Relaxed point defects in Sr4Ga8Ge15 (R3)

Each is one defect in a periodic cell, named by the atoms that it adds and removes. Nearby atoms may have rearranged, and its site needn't be the most stable one. Unless it was free, the lattice is the bulk crystal's, which may come from another functional.

One Ga vacancy (Ga15Ge30Sr8, charge +1), loosely relaxed in r2SCAN+rVV10:
53
Lattice="7.5483 4.358 6.1686 -7.5483 4.358 6.1686 0 -8.716 6.1686" pbc="T T T"
Ge 1.31 1.789 2.563
Ge 0.65 -1.945 2.672
Ge -1.606 0.158 2.844
Ga 1.823 -3.175 4.593
Ga -3.615 -0.037 4.587
Sr -1.81 3.094 4.631
Ga 1.855 3.167 4.578
Sr -1.702 -3.199 4.865
Ge -5.109 2.012 4.899
Ge 4.324 3.422 5.021
Ge -0.187 -0.046 5.837
Ge 1.449 -1.8 6.616
Ge 0.815 2.141 6.6
Ge -2.477 -0.367 6.788
Ga 0.079 -5.443 7.209
Ga -4.871 2.8 7.279
Ge -2.202 -6.444 7.422
Ga 4.854 2.753 7.361
Ge -3.696 -4.415 7.714
Ge -1.899 5.445 7.744
Ge 0.008 -3.163 8.095
Ga 3.218 -0.784 8.055
Ge 2.784 1.648 8.09
Ga -0.918 3.191 8.08
Ga -2.357 -2.394 8.187
Ge -2.879 1.641 8.165
Sr -0.043 0.012 9.292
Ga -5.187 -4.633 9.676
Ga 6.582 -2.187 9.74
Ga -1.426 6.863 9.722
Ge 0.812 -3.27 10.443
Ge 2.747 -1.695 10.351
Ge -2.814 -1.52 10.437
Ge 2.423 2.344 10.418
Ge 0.064 3.185 10.361
Ge -3.269 0.903 10.51
Sr -3.924 4.326 10.6
Ge -6.673 -1.087 11.034
Ge -4.79 -2.681 11.158
Ge 0.112 5.494 11.161
Ge 4.713 -2.842 11.266
Ga -0.95 -2.166 11.915
Ga 2.389 0.252 11.858
Ga -1.406 1.883 11.872
Ge 0.036 0.01 12.661
Ge -4.38 -3.449 13.488
Ge -0.852 5.455 13.495
Sr 1.9 -2.832 13.665
Sr 1.554 2.968 13.736
Sr -3.654 -0.017 13.947
Ge -1.9 3.232 13.88
Ge -0.015 0.019 15.096
Sr 0.034 0.033 18.42

One Ga vacancy (Ga15Ge30Sr8, charge +3), loosely relaxed in r2SCAN+rVV10:
53
Lattice="7.5483 4.358 6.1686 -7.5483 4.358 6.1686 0 -8.716 6.1686" pbc="T T T"
Ge 0.68 -1.996 2.614
Ge -1.975 0.113 2.77
Ga 1.813 -3.168 4.561
Ga -3.719 -0.016 4.617
Ga 1.891 3.224 4.61
Sr 3.787 0.031 4.726
Sr -1.894 3.095 4.688
Sr -1.749 -3.177 4.806
Ge -5.154 2.031 4.905
Ge 4.351 3.426 4.959
Ge -0.134 0.015 5.938
Ge 1.435 -1.801 6.616
Ge 0.853 2.214 6.625
Ge -2.458 -0.365 6.744
Ga 0.005 -5.494 7.184
Ga 4.794 2.726 7.279
Ga -4.87 2.788 7.28
Ge -2.264 -6.504 7.445
Ge -3.708 -4.429 7.737
Ge -1.892 5.418 7.713
Ge 0.002 -3.205 8.068
Ga 3.216 -0.825 8.084
Ge -2.852 1.634 8.132
Ge 2.785 1.607 8.097
Ga -0.905 3.195 8.095
Ga -2.362 -2.408 8.156
Ge 1.541 -6.698 8.677
Sr -0.018 -0.027 9.352
Ga -5.197 -4.617 9.693
Ga 6.6 -2.187 9.725
Ga -1.401 6.828 9.694
Ge 0.796 -3.268 10.437
Ge 2.752 -1.734 10.37
Ge -2.828 -1.51 10.408
Ge 2.418 2.317 10.426
Ge 0.079 3.179 10.365
Ge -3.25 0.921 10.469
Ge -6.699 -1.076 11.031
Ge -4.804 -2.66 11.149
Ge 0.098 5.487 11.158
Ge 4.735 -2.857 11.252
Ga -0.969 -2.178 11.881
Ga 2.395 0.228 11.868
Ga -1.381 1.876 11.866
Ge 0.041 -0.023 12.67
Ge -4.334 -3.433 13.474
Ge -0.878 5.471 13.477
Sr 1.577 2.995 13.742
Sr 1.795 -2.846 13.773
Sr -3.371 0.004 13.878
Ge -1.9 3.229 13.873
Ge -0.02 0.004 15.1
Sr 0.021 0.021 18.436

One Ga vacancy (Ga15Ge30Sr8, charge -1), loosely relaxed in r2SCAN+rVV10:
53
Lattice="7.5483 4.358 6.1686 -7.5483 4.358 6.1686 0 -8.716 6.1686" pbc="T T T"
Ge 1.369 1.768 2.642
Ga -0.231 -0.07 3.385
Sr -1.911 2.754 4.74
Sr 3.375 0.183 4.817
Ge -5.043 2.08 4.88
Ge 0.851 -5.463 5.004
Sr -1.646 -3.102 4.982
Ge -0.162 -0.064 5.885
Ge 1.406 -1.917 6.64
Ge -2.539 -0.358 6.64
Ge 0.882 2.141 6.573
Ga 4.694 2.695 7.16
Ga -4.763 2.712 7.276
Ge -2.343 -6.391 7.435
Ga 0.017 -5.504 7.354
Ge -4.35 5.185 7.375
Ge -3.733 -4.305 7.729
Ge -1.865 5.411 7.741
Ge 2.783 1.471 7.987
Ga 3.216 -0.952 8.066
Ge -2.731 1.616 8.128
Ga -0.799 3.192 8.1
Ge -0.021 -3.211 8.179
Ga -2.335 -2.296 8.195
Ge -6.712 2.167 8.741
Ge 4.819 4.55 8.857
Sr -0.012 -0.023 9.205
Ga -5.205 -4.527 9.735
Ga 6.641 -2.129 9.741
Ga -1.337 6.846 9.697
Ge 2.746 2.42 10.305
Ge 0.33 3.207 10.318
Ge 2.745 -1.675 10.396
Ge 0.815 -3.231 10.506
Ge -2.811 -1.466 10.461
Ge -3.202 0.987 10.483
Ga 1.879 -5.466 10.735
Ga -5.684 1.1 10.751
Ge 4.353 -5.226 11.036
Ge 0.227 5.531 11.147
Ge -4.773 -2.628 11.249
Ge 4.751 -2.775 11.251
Ga 2.424 0.314 11.83
Ga -1.284 1.967 11.814
Ga -0.939 -2.138 11.921
Sr -7.521 -4.363 12.323
Ge 0.063 0.052 12.648
Ge -0.89 5.515 13.436
Sr 1.592 3.08 13.624
Sr -3.323 -0.181 13.734
Ge -1.866 3.268 13.849
Sr 1.824 -2.78 13.923
Ge 0 0.078 15.085

One Ga vacancy (Ga15Ge30Sr8, charge -3), relaxed in r2SCAN+rVV10:
53
Lattice="7.5483 4.358 6.1686 -7.5483 4.358 6.1686 0 -8.716 6.1686" pbc="T T T"
Sr -0.006 -0.002 0.041
Ge 1.474 1.809 2.61
Ga -0.064 -0.02 3.361
Sr -1.809 -2.895 4.739
Sr 3.42 0.115 4.733
Sr -2.119 2.504 4.869
Ge -0.032 -0.051 5.87
Ge 1.5 -1.892 6.646
Ge -2.435 -0.35 6.587
Ge 0.904 2.176 6.602
Ga -4.79 2.652 7.2
Ga 0.098 -5.482 7.293
Ga 4.688 2.838 7.32
Ge -4.322 5.128 7.329
Ge -2.213 -6.376 7.368
Ge 6.575 1.194 7.36
Ge -3.73 -4.337 7.729
Ge -1.88 5.413 7.734
Ge 0.032 -3.202 8.132
Ga -2.302 -2.313 8.132
Ga 3.242 -0.856 8.117
Ge -2.734 1.58 8.118
Ge 2.768 1.574 8.118
Ga -0.827 3.195 8.104
Ge -6.681 2.152 8.744
Ge 5.058 4.706 8.877
Sr 0.029 0.001 9.231
Ga -1.442 6.833 9.735
Ga -5.217 -4.639 9.768
Ge 2.745 -1.652 10.418
Ge -2.798 -1.521 10.419
Ge 0.148 3.169 10.386
Ge 0.832 -3.233 10.481
Ge -3.228 0.925 10.465
Ge 2.563 2.432 10.452
Ga 1.894 -5.455 10.753
Ga -5.689 1.084 10.754
Ge 2.37 6.247 11.028
Ge 4.322 -5.193 11.14
Ge -6.664 -1.127 11.118
Ge 4.78 -2.753 11.202
Ge -4.756 -2.684 11.209
Ge 0.04 5.513 11.203
Ga -0.947 -2.179 11.907
Ga 2.325 0.321 11.865
Ga -1.382 1.901 11.861
Ge -0.006 -0.004 12.686
Sr 1.664 3.361 13.373
Sr 2.057 -2.813 13.804
Sr -3.39 -0.13 13.853
Ge -1.873 3.265 13.883
Ge -0.013 -0.001 15.118
Ga -0.86 2.196 15.875

One Ga vacancy (Ga15Ge30Sr8, charge +2, atomic moments summing to 0.5 μB), loosely relaxed in r2SCAN+rVV10:
53
Lattice="7.5483 4.358 6.1686 -7.5483 4.358 6.1686 0 -8.716 6.1686" pbc="T T T"
Ge 0.676 -1.946 2.612
Ge -1.883 0.109 2.758
Ga 1.806 -3.155 4.564
Ga -3.682 -0.021 4.597
Sr 3.697 0.03 4.634
Ga 1.874 3.197 4.595
Sr -1.849 3.053 4.672
Sr -1.708 -3.138 4.835
Ge -5.14 2.022 4.9
Ge 4.336 3.42 4.972
Ge -0.144 -0.014 5.929
Ge 1.439 -1.823 6.625
Ge 0.847 2.173 6.622
Ge -2.468 -0.364 6.755
Ga 0.029 -5.483 7.202
Ga 4.804 2.721 7.291
Ga -4.847 2.797 7.264
Ge -2.244 -6.485 7.434
Ge -3.703 -4.419 7.739
Ge -1.873 5.425 7.72
Ge 0 -3.197 8.089
Ga 3.214 -0.828 8.078
Ge -2.858 1.638 8.14
Ge 2.787 1.602 8.097
Ga -0.902 3.185 8.089
Ga -2.359 -2.394 8.175
Ge 1.485 -6.806 8.695
Sr -0.035 -0.011 9.332
Ga -5.195 -4.616 9.693
Ga 6.589 -2.183 9.739
Ga -1.405 6.84 9.7
Ge 0.798 -3.27 10.445
Ge 2.748 -1.723 10.368
Ge -2.825 -1.496 10.427
Ge 2.424 2.326 10.42
Ge 0.076 3.182 10.366
Ge -3.271 0.932 10.482
Ge -6.694 -1.071 11.034
Ge -4.8 -2.655 11.154
Ge 0.101 5.492 11.159
Ge 4.721 -2.86 11.259
Ga -0.958 -2.163 11.895
Ga 2.397 0.238 11.865
Ga -1.398 1.887 11.867
Ge 0.042 0.004 12.667
Ge -4.324 -3.456 13.468
Ge -0.868 5.469 13.486
Sr 1.821 -2.819 13.741
Sr 1.559 2.98 13.737
Sr -3.478 -0.029 13.89
Ge -1.899 3.235 13.881
Ge -0.019 0.014 15.099
Sr 0.035 0.03 18.436

One Ga vacancy (Ga15Ge30Sr8, charge -2, atomic moments summing to 0.5 μB), relaxed in r2SCAN+rVV10:
53
Lattice="7.5483 4.358 6.1686 -7.5483 4.358 6.1686 0 -8.716 6.1686" pbc="T T T"
Ge 1.428 1.787 2.624
Ga -0.132 -0.048 3.38
Sr 3.371 0.172 4.811
Sr -2.036 2.625 4.843
Sr -1.702 -3.019 4.858
Ge 0.865 -5.473 4.978
Ge -0.088 -0.061 5.88
Sr -7.538 4.35 6.184
Ge 1.453 -1.91 6.646
Ge -2.488 -0.343 6.6
Ge 0.893 2.157 6.589
Ga -4.766 2.675 7.232
Ga 4.687 2.766 7.248
Ga 0.058 -5.497 7.324
Ge 6.617 1.173 7.317
Ge -4.334 5.154 7.347
Ge -2.28 -6.37 7.411
Ge -3.735 -4.312 7.73
Ge -1.87 5.416 7.734
Ge -0.005 -3.207 8.149
Ga 3.23 -0.917 8.094
Ge 2.775 1.51 8.052
Ge -2.721 1.601 8.128
Ga -0.802 3.202 8.108
Ga -2.325 -2.296 8.15
Ge -6.686 2.154 8.737
Ge 4.955 4.642 8.875
Sr 0.012 -0.012 9.218
Ga -5.212 -4.575 9.747
Ga 6.66 -2.146 9.727
Ga -1.392 6.84 9.716
Ge 2.739 -1.67 10.408
Ge -2.809 -1.488 10.429
Ge 2.664 2.42 10.385
Ge 0.248 3.184 10.358
Ge 0.812 -3.237 10.485
Ge -3.215 0.962 10.473
Ga 1.884 -5.458 10.744
Ga -5.685 1.093 10.754
Ge 2.421 6.349 11.026
Ge 4.336 -5.204 11.094
Ge 4.763 -2.758 11.236
Ge -4.765 -2.651 11.226
Ge 0.124 5.515 11.175
Ga 2.375 0.313 11.846
Ga -1.329 1.931 11.837
Ga -0.949 -2.158 11.906
Ge 0.03 0.022 12.668
Sr 1.6 3.197 13.505
Sr 1.96 -2.768 13.812
Sr -3.351 -0.174 13.773
Ge -1.87 3.261 13.867
Ge -0.009 0.041 15.103

One Ge vacancy (Ga16Ge29Sr8, charge +2), relaxed in r2SCAN+rVV10:
53
Lattice="7.5483 4.358 6.1686 -7.5483 4.358 6.1686 0 -8.716 6.1686" pbc="T T T"
Ge 1.483 1.786 2.629
Ga -0.016 -0.023 3.394
Ga 1.919 3.228 4.633
Sr 3.785 0.12 4.722
Sr -1.501 -3.152 4.773
Sr -1.859 2.734 4.808
Ge -0.02 0.012 5.864
Sr 7.522 4.356 6.177
Ge 1.469 -1.82 6.634
Ge -2.37 -0.351 6.647
Ge 0.884 2.212 6.675
Ga -4.815 2.671 7.239
Ga 0.107 -5.482 7.319
Ge 6.578 1.227 7.283
Ga 4.687 2.816 7.276
Ge -4.362 5.119 7.276
Ge -2.234 -6.333 7.37
Ge -3.693 -4.35 7.741
Sr 3.668 -4.479 7.785
Ge 5.6 -0.998 7.76
Ge -1.938 5.38 7.776
Ge 0.027 -3.178 8.138
Ga -2.311 -2.346 8.139
Ga 3.176 -0.787 8.135
Ge 2.759 1.637 8.138
Ge -2.803 1.575 8.163
Ga -0.896 3.153 8.173
Ge -6.703 2.158 8.751
Ge 5.192 4.681 8.783
Sr -0.004 0.02 9.23
Ge 2.742 -1.681 10.418
Ge -2.81 -1.56 10.42
Ge 0.818 -3.227 10.498
Ge 2.372 2.359 10.481
Ge 0.007 3.099 10.511
Ge -3.169 0.867 10.555
Ga -5.648 1.098 10.782
Ga 3.743 4.374 10.779
Ge 2.272 6.383 11.032
Ge 4.34 -5.182 11.102
Ge -4.803 -2.768 11.118
Ge -6.645 -1.146 11.127
Ge -0.032 5.508 11.104
Ge 4.812 -2.754 11.199
Ga 2.589 0.295 11.849
Ga -1.008 -2.258 11.948
Ga -1.348 1.729 12.155
Sr 2.033 -3.109 13.748
Sr 1.732 3.44 13.827
Ge -0.178 0.132 14.482
Ga -1.398 -1.718 15.748
Ga 2.139 -0.27 15.693
Ga -0.854 2.191 15.814

One Ge vacancy (Ga16Ge29Sr8, charge +4), loosely relaxed in r2SCAN+rVV10:
53
Lattice="7.5483 4.358 6.1686 -7.5483 4.358 6.1686 0 -8.716 6.1686" pbc="T T T"
Sr -0.05 -0.002 0.08
Ge 1.496 1.825 2.589
Ge -2.298 0.344 2.675
Ga 0.049 0.014 3.42
Ga 1.879 -3.234 4.603
Ga -3.79 0.075 4.63
Ga 1.897 3.221 4.624
Sr -1.609 -2.954 4.655
Sr 3.648 0.103 4.824
Sr -1.839 2.967 4.775
Ge 4.309 3.463 5.075
Ge 0.02 0.045 5.873
Ge 1.488 -1.818 6.643
Ge -2.345 -0.297 6.657
Ge 0.95 2.202 6.706
Ga -4.771 2.76 7.211
Ga 0.092 -5.486 7.276
Ge -2.228 -6.35 7.388
Ge 6.641 1.188 7.362
Ga 4.751 2.765 7.403
Ge -3.663 -4.357 7.726
Ge 5.674 -1.059 7.776
Sr -5.677 -0.862 7.754
Ge -1.924 5.354 7.777
Sr 3.521 -4.374 7.852
Ge 0.028 -3.179 8.095
Ga -2.3 -2.328 8.098
Ge -2.785 1.645 8.148
Ga 3.226 -0.845 8.161
Ge 2.803 1.586 8.204
Ga -0.81 3.161 8.199
Ge -6.647 2.198 8.739
Sr 0.036 0.017 9.203
Ga 6.641 -2.213 9.705
Ga -1.563 6.855 9.718
Ge 2.732 -1.733 10.426
Ge -2.783 -1.555 10.385
Ge 0.79 -3.26 10.461
Ge -3.206 0.858 10.522
Ge 2.404 2.376 10.521
Ge 0.037 3.068 10.556
Ge -4.829 -2.761 11.022
Ge 2.223 6.434 10.991
Ge -6.663 -1.148 11.092
Ge -0.039 5.472 11.176
Ge 4.761 -2.834 11.255
Ga 2.646 0.28 11.837
Ga -0.936 -2.146 11.972
Ga -1.408 1.677 12.103
Ge -4.352 -3.488 13.376
Sr 2.137 -3.264 13.675
Ge -0.446 -0.18 14.1
Ga 2.023 -0.274 15.551

One Ge vacancy (Ga16Ge29Sr8, charge -2), loosely relaxed in r2SCAN+rVV10:
53
Lattice="7.5483 4.358 6.1686 -7.5483 4.358 6.1686 0 -8.716 6.1686" pbc="T T T"
Ge 1.367 1.791 2.648
Ga 0.008 -0.138 3.399
Sr -1.805 2.79 4.539
Ga 1.86 -3.252 4.644
Sr -1.612 -3.02 4.771
Sr 3.518 0.205 4.85
Ge -5.116 2.103 4.87
Ge 0.806 -5.445 5.091
Ge -0.093 -0.071 5.866
Sr -0.038 -8.67 6.217
Ge 0.872 2.164 6.559
Ge 1.32 -1.946 6.707
Ge -2.466 -0.423 6.698
Ga -4.761 2.711 7.239
Ga 4.715 2.702 7.188
Ga -0.196 -5.547 7.386
Ge -4.342 5.177 7.438
Ge 5.64 -1.15 7.727
Ge -1.857 5.464 7.742
Ge 2.766 1.534 8.008
Ga -0.86 3.195 8.04
Ga 3.17 -0.92 8.088
Ge -2.757 1.607 8.099
Ge -0.297 -3.223 8.188
Ga -2.877 -2.673 8.156
Ge -6.651 2.073 8.708
Ge 5.23 4.544 8.717
Sr 0.029 -0.012 9.257
Ga -4.739 -4.39 9.613
Ga 6.686 -2.181 9.75
Ge 2.402 2.328 10.334
Ge 0.085 3.236 10.316
Ge 2.765 -1.62 10.425
Ge -2.858 -1.428 10.44
Ge 0.789 -3.2 10.47
Ge -3.213 1.019 10.492
Ga 1.881 -5.429 10.721
Ga 3.773 4.355 10.727
Ge 4.357 -5.24 11.032
Ge 4.76 -2.807 11.229
Ge 0.109 5.531 11.165
Ge -4.77 -2.573 11.379
Ga -0.93 -2.084 11.906
Ga -1.301 1.905 11.863
Ga 2.761 0.393 11.987
Ge 0.281 0.06 12.638
Ge -0.929 5.471 13.464
Ge 4.951 -2.012 13.62
Sr 1.527 3.106 13.579
Sr -3.398 -0.224 13.692
Sr 1.758 -2.87 13.974
Ge 0.284 0.087 15.116
Ga -1.282 -1.782 15.844

One Ge vacancy (Ga16Ge29Sr8, charge -4), loosely relaxed in r2SCAN+rVV10:
53
Lattice="7.5483 4.358 6.1686 -7.5483 4.358 6.1686 0 -8.716 6.1686" pbc="T T T"
Ge -2.349 0.336 2.646
Ge 1.517 1.77 2.616
Ga 0 -0.039 3.393
Ga -3.782 0.004 4.647
Ga 1.899 3.215 4.604
Sr -2.02 3.132 4.76
Sr -1.503 -3.386 5.108
Ge -0.005 -0.038 5.85
Sr 0.04 -8.649 6.203
Ge 1.46 -1.887 6.629
Ge 0.871 2.179 6.61
Ge -2.353 -0.407 6.668
Ga -4.762 2.739 7.221
Ga 0.137 -5.507 7.301
Ga 4.682 2.805 7.296
Ge -2.259 -6.335 7.37
Ge 6.576 1.186 7.355
Ge -3.746 -4.333 7.658
Ge 5.612 -1.086 7.732
Ge -1.912 5.399 7.8
Ga 3.193 -0.837 8.09
Ge -2.751 1.596 8.097
Ge 2.743 1.595 8.116
Ga -0.847 3.182 8.109
Ge -0.012 -3.196 8.181
Ga -2.41 -2.328 8.275
Ge -6.667 2.133 8.745
Sr -0.082 -0.048 9.251
Ga 6.642 -2.06 9.801
Ga -4.971 -4.225 9.943
Sr -3.944 4.071 10.299
Ge 2.723 -1.665 10.394
Ge -3.213 0.768 10.417
Ge 0.038 3.21 10.408
Ge 0.808 -3.25 10.534
Ge 2.376 2.354 10.459
Ge -3.444 -1.959 10.586
Ga -5.687 1.008 10.758
Ge 2.334 6.414 11.019
Ge 4.324 -5.204 11.124
Ge -6.41 -1.354 11.115
Ge 4.738 -2.761 11.229
Ge 0.036 5.523 11.217
Ga -1.15 -2.253 11.817
Ga 2.295 0.269 11.861
Ga -1.489 1.909 11.856
Ge -0.091 -0.022 12.66
Ge -4.346 -3.44 13.214
Sr -3.591 -0.35 13.55
Sr 1.491 3.071 13.823
Sr 1.731 -2.59 13.894
Ge 0.074 0.123 15.138
Ga -1.383 -1.79 15.888

One Ge vacancy (Ga16Ge29Sr8, charge +1, atomic moments summing to 0.4 μB), relaxed in r2SCAN+rVV10:
53
Lattice="7.5483 4.358 6.1686 -7.5483 4.358 6.1686 0 -8.716 6.1686" pbc="T T T"
Sr -0.022 -0.01 0.038
Ge 1.489 1.792 2.632
Ga 0.001 -0.033 3.401
Ga 1.919 3.238 4.632
Sr 3.795 0.113 4.696
Sr -1.819 2.793 4.723
Sr -1.597 -3.165 4.779
Ge -0.03 0.017 5.87
Ge 1.463 -1.818 6.617
Ge -2.377 -0.348 6.66
Ge 0.873 2.227 6.662
Ga 0.094 -5.488 7.32
Ge 6.592 1.224 7.297
Ga -4.797 2.673 7.257
Ga 4.69 2.804 7.28
Ge -4.343 5.126 7.288
Ge -2.259 -6.336 7.374
Ge -3.731 -4.343 7.719
Sr 3.665 -4.438 7.819
Ge 5.613 -0.997 7.767
Ge -1.918 5.383 7.794
Ge 0.018 -3.179 8.136
Ga -2.329 -2.356 8.142
Ga 3.182 -0.794 8.099
Ge 2.753 1.626 8.106
Ge -2.795 1.571 8.182
Ga -0.896 3.151 8.194
Ge -6.687 2.146 8.759
Ge 5.205 4.679 8.784
Sr 0.018 0.015 9.248
Ge -2.813 -1.553 10.41
Ge 2.769 -1.646 10.401
Ge 2.421 2.368 10.441
Ge 0.826 -3.217 10.488
Ge 0.036 3.095 10.518
Ge -3.171 0.871 10.573
Ga -5.66 1.086 10.785
Ga 3.749 4.404 10.782
Ge 4.35 -5.204 11.115
Ge -4.795 -2.774 11.125
Ge -6.644 -1.162 11.137
Ge -0.024 5.501 11.115
Ge 2.281 6.404 11.055
Ge 4.785 -2.773 11.218
Ga 2.577 0.342 11.816
Ga -1.019 -2.283 11.937
Ga -1.322 1.71 12.169
Sr 2.04 -3.058 13.729
Sr 1.64 3.284 13.765
Ge -0.185 0.153 14.502
Ga 2.141 -0.277 15.696
Ga -1.382 -1.712 15.755
Ga -0.881 2.193 15.852

One Ge vacancy (Ga16Ge29Sr8, charge +3, atomic moments summing to 0.6 μB), loosely relaxed in r2SCAN+rVV10:
53
Lattice="7.5483 4.358 6.1686 -7.5483 4.358 6.1686 0 -8.716 6.1686" pbc="T T T"
Sr -0.037 -0.014 0.067
Ge -2.327 0.341 2.65
Ge 1.492 1.799 2.602
Ga 0.014 0.002 3.411
Ga 1.886 -3.246 4.608
Ga -3.796 0.045 4.63
Ga 1.9 3.221 4.625
Sr -1.604 -3.009 4.672
Sr 3.744 0.126 4.784
Sr -1.886 2.934 4.841
Ge 4.319 3.501 5.009
Ge -0.004 0.034 5.868
Ge 1.483 -1.808 6.634
Ge -2.356 -0.329 6.661
Ge 0.907 2.21 6.69
Ga -4.797 2.707 7.231
Ga 0.109 -5.49 7.278
Ge 6.601 1.215 7.322
Ga 4.712 2.793 7.348
Ge -2.218 -6.344 7.372
Ge -3.658 -4.358 7.731
Sr -5.74 -0.909 7.726
Sr 3.531 -4.409 7.836
Ge 5.616 -1.002 7.768
Ge -1.942 5.344 7.763
Ge 0.038 -3.185 8.103
Ga -2.296 -2.342 8.124
Ga 3.198 -0.802 8.15
Ge -2.801 1.599 8.163
Ge 2.771 1.618 8.175
Ga -0.862 3.15 8.2
Ge -6.682 2.177 8.744
Sr 0.02 0.013 9.206
Ge 2.744 -1.709 10.418
Ge -2.761 -1.569 10.422
Ge 0.809 -3.242 10.472
Ge -3.188 0.845 10.549
Ge 2.38 2.371 10.505
Ge 0.014 3.074 10.552
Ge 2.238 6.399 11.011
Ge -4.798 -2.776 11.071
Ge -6.644 -1.166 11.088
Ge -0.046 5.494 11.138
Ge 4.801 -2.798 11.214
Ga 2.609 0.286 11.857
Ga -0.919 -2.137 12.026
Ga -1.387 1.694 12.167
Ge -4.355 -3.553 13.408
Sr 2.135 -3.231 13.662
Ge -0.299 -0.035 14.218
Ga 2.102 -0.286 15.613
Ga -1.508 -1.799 15.797
Ga -0.869 2.145 15.802

One Ge vacancy (Ga16Ge29Sr8, charge -1, atomic moments summing to 0.5 μB), loosely relaxed in r2SCAN+rVV10:
53
Lattice="7.5483 4.358 6.1686 -7.5483 4.358 6.1686 0 -8.716 6.1686" pbc="T T T"
Sr -0.028 0.036 0.055
Ge 1.377 1.802 2.638
Ga 0.026 -0.134 3.397
Sr -1.727 2.869 4.454
Ga 1.868 -3.273 4.647
Ga -3.737 0.023 4.574
Sr -1.631 -2.969 4.733
Sr 3.431 0.175 4.832
Ge -5.089 2.098 4.875
Ge 0.81 -5.464 5.079
Ge -0.06 -0.062 5.864
Ge 0.884 2.168 6.572
Ge 1.336 -1.949 6.705
Ge -2.435 -0.406 6.692
Ga -4.75 2.709 7.248
Ga 4.728 2.691 7.212
Ga -0.191 -5.543 7.373
Ge -4.341 5.172 7.421
Ge 5.646 -1.131 7.725
Ge -1.857 5.453 7.744
Ge 2.77 1.531 8.034
Ga -0.858 3.188 8.046
Ga 3.177 -0.922 8.104
Ge -2.753 1.604 8.105
Ge -0.271 -3.22 8.188
Ga -2.808 -2.577 8.16
Ge -6.63 2.073 8.723
Ge 5.249 4.54 8.73
Sr -0.001 -0.025 9.241
Ga -4.844 -4.414 9.601
Ga 6.672 -2.175 9.75
Ge 2.414 2.389 10.328
Ge 0.085 3.234 10.33
Ge 2.786 -1.661 10.429
Ge 0.807 -3.204 10.472
Ge -2.83 -1.455 10.455
Ge -3.21 0.988 10.476
Ga 1.895 -5.435 10.731
Ge 4.362 -5.235 11.064
Ge 0.124 5.537 11.159
Ge 4.784 -2.798 11.269
Ge -4.768 -2.599 11.342
Ga -0.919 -2.115 11.911
Ga 2.573 0.392 11.872
Ga -1.329 1.912 11.865
Ge 0.189 0.052 12.642
Ge -0.902 5.48 13.461
Sr 1.528 3.105 13.643
Ge 4.972 -2.027 13.653
Sr -3.445 -0.219 13.71
Sr 1.779 -2.906 14
Ge 0.222 0.08 15.098
Ga -1.308 -1.798 15.851

One Ge vacancy (Ga16Ge29Sr8, charge -3, atomic moments summing to 0.5 μB), relaxed in r2SCAN+rVV10:
53
Lattice="7.5483 4.358 6.1686 -7.5483 4.358 6.1686 0 -8.716 6.1686" pbc="T T T"
Ge 1.523 1.781 2.634
Ga -0.029 -0.006 3.394
Ga 1.838 -3.271 4.591
Ga 1.892 3.233 4.611
Sr -1.957 3.068 4.766
Sr -1.533 -3.368 5.047
Ge -0.027 -0.004 5.857
Sr 0.034 -8.671 6.203
Ge 1.44 -1.854 6.639
Ge 0.877 2.192 6.632
Ge -2.374 -0.401 6.658
Ga -4.757 2.759 7.24
Ge -2.231 -6.345 7.338
Ga 0.18 -5.513 7.26
Ga 4.685 2.801 7.286
Ge 6.581 1.19 7.36
Ge 5.617 -1.082 7.738
Ge -1.885 5.389 7.826
Ga 3.194 -0.84 8.098
Ge -2.776 1.566 8.141
Ge 2.754 1.592 8.116
Ga -0.862 3.158 8.134
Ge -0.033 -3.197 8.154
Ga -2.442 -2.346 8.237
Ge -6.682 2.182 8.743
Ge 5.183 4.7 8.793
Sr -0.044 -0.028 9.25
Ga 6.662 -2.077 9.785
Ga -4.941 -4.309 9.875
Ge 2.708 -1.681 10.39
Ge 0.038 3.198 10.423
Sr -3.913 4.11 10.354
Ge 0.775 -3.249 10.516
Ge -3.257 0.747 10.463
Ge 2.375 2.349 10.454
Ge -3.477 -2.032 10.575
Ga 3.757 4.369 10.798
Ge 2.348 6.414 11.048
Ge 4.325 -5.202 11.117
Ge -6.408 -1.27 11.063
Ge 4.745 -2.766 11.209
Ge 0.049 5.514 11.23
Ga -1.16 -2.251 11.846
Ga 2.286 0.259 11.851
Ga -1.498 1.898 11.867
Ge -0.09 -0.024 12.668
Ge -4.314 -3.417 13.258
Sr -3.609 -0.311 13.637
Ge 3.813 -0.015 13.784
Sr 1.499 3.112 13.772
Sr 1.745 -2.65 13.892
Ge 0.098 0.108 15.151
Ga -1.367 -1.803 15.902
